Relaxed structures: Al0.125Ga0.875As/Al0.625Ga0.375As on GaAs(110)

Each layer is strained to the substrate's lattice, and an alloy is one quasirandom cell.

A superlattice of the two layers (Al24As64Ga40), relaxed in r2SCAN:
128
Lattice="7.9917 0 0 0 11.302 0 0 0 32.0134" pbc="T T T"
Al 7.99 -0.001 0.998
As 1.998 4.238 0.998
As 5.994 4.238 0.999
Ga 0 5.652 1.001
Ga 3.996 5.652 1.001
As 1.996 9.89 0.999
As 5.995 9.888 1
Ga 3.997 11.298 0.999
As 0 1.413 2.996
As 3.996 1.413 2.997
Ga 1.998 2.829 2.999
Ga 5.994 2.827 2.999
As 3.997 7.064 2.998
As 7.991 7.065 2.997
Ga 2 8.475 2.997
Ga 5.992 8.475 2.997
Ga 7.99 0 4.995
As 1.999 4.24 4.997
As 5.993 4.24 4.996
Ga 0 5.652 4.994
Ga 3.996 5.652 4.994
As 1.998 9.889 4.995
As 5.994 9.888 4.994
Ga 3.998 11.301 4.996
As 0.001 1.413 6.994
As 3.994 1.413 6.994
Al 1.997 2.827 6.992
Ga 5.993 2.825 6.992
As 0 7.064 6.993
As 3.996 7.062 6.992
Ga 2 8.475 6.994
Ga 5.992 8.475 6.994
Al 7.99 -0.001 8.991
As 1.998 4.238 8.99
As 5.994 4.238 8.992
Ga 0 5.652 8.993
Ga 3.996 5.652 8.993
As 1.996 9.89 8.992
As 5.995 9.888 8.993
Ga 3.997 11.298 8.992
As 0 1.413 10.988
As 3.996 1.413 10.99
Ga 1.998 2.829 10.991
Ga 5.994 2.827 10.992
As 3.997 7.064 10.991
As 7.991 7.065 10.99
Ga 2 8.475 10.989
Ga 5.992 8.475 10.99
Ga 7.99 0 12.987
As 1.999 4.24 12.989
As 5.993 4.24 12.988
Ga 0 5.652 12.986
Ga 3.996 5.652 12.986
As 1.998 9.889 12.988
As 5.994 9.888 12.987
Ga 3.998 11.301 12.988
As 0.001 1.413 14.987
As 3.994 1.413 14.986
Al 1.997 2.827 14.984
Ga 5.993 2.825 14.985
As 0 7.064 14.986
As 3.996 7.062 14.985
Ga 2 8.475 14.986
Ga 5.992 8.475 14.986
Al 0 -0.001 16.984
As 1.997 4.237 16.986
As 5.995 4.237 16.986
Al 0 5.653 16.99
Ga 3.996 5.653 16.988
As 1.998 9.887 16.989
As 5.994 9.887 16.989
Al 3.996 11.299 16.983
As 0 1.412 18.99
As 3.996 1.411 18.989
Al 1.999 2.828 18.991
Al 5.993 2.828 18.991
As 0 7.065 18.99
As 3.996 7.065 18.99
Al 1.999 8.473 18.991
Al 5.993 8.473 18.991
Al 0 0.003 20.998
As 1.998 4.237 20.995
As 5.994 4.237 20.995
Ga 0 5.655 20.994
Ga 3.996 5.653 20.993
As 1.996 9.887 20.991
As 5.995 9.887 20.991
Ga 3.996 11.3 20.997
As 0 1.416 22.998
As 3.996 1.414 22.998
Al 1.999 2.828 22.997
Al 5.993 2.828 22.997
As 0 7.063 22.999
As 3.996 7.063 22.997
Ga 1.999 8.477 22.995
Ga 5.993 8.477 22.995
Al 0 -0.001 24.998
As 1.997 4.237 25
As 5.995 4.237 25
Al 0 5.653 25.004
Ga 3.996 5.653 25.002
As 1.998 9.887 25.003
As 5.994 9.887 25.003
Al 3.996 11.299 24.998
As 0 1.412 27.004
As 3.996 1.411 27.003
Al 1.999 2.828 27.005
Al 5.993 2.828 27.005
As 0 7.065 27.005
As 3.996 7.065 27.005
Al 1.999 8.473 27.005
Al 5.993 8.473 27.005
Al 0 0.003 29.012
As 1.998 4.237 29.009
As 5.994 4.237 29.009
Ga 0 5.655 29.008
Ga 3.996 5.653 29.007
As 1.996 9.887 29.006
As 5.995 9.887 29.006
Ga 3.996 11.3 29.011
As 0 1.416 31.013
As 3.996 1.414 31.013
Al 1.999 2.828 31.011
Al 5.993 2.828 31.011
As 0 7.063 31.013
As 3.996 7.063 31.011
Ga 1.999 8.477 31.01
Ga 5.993 8.477 31.01
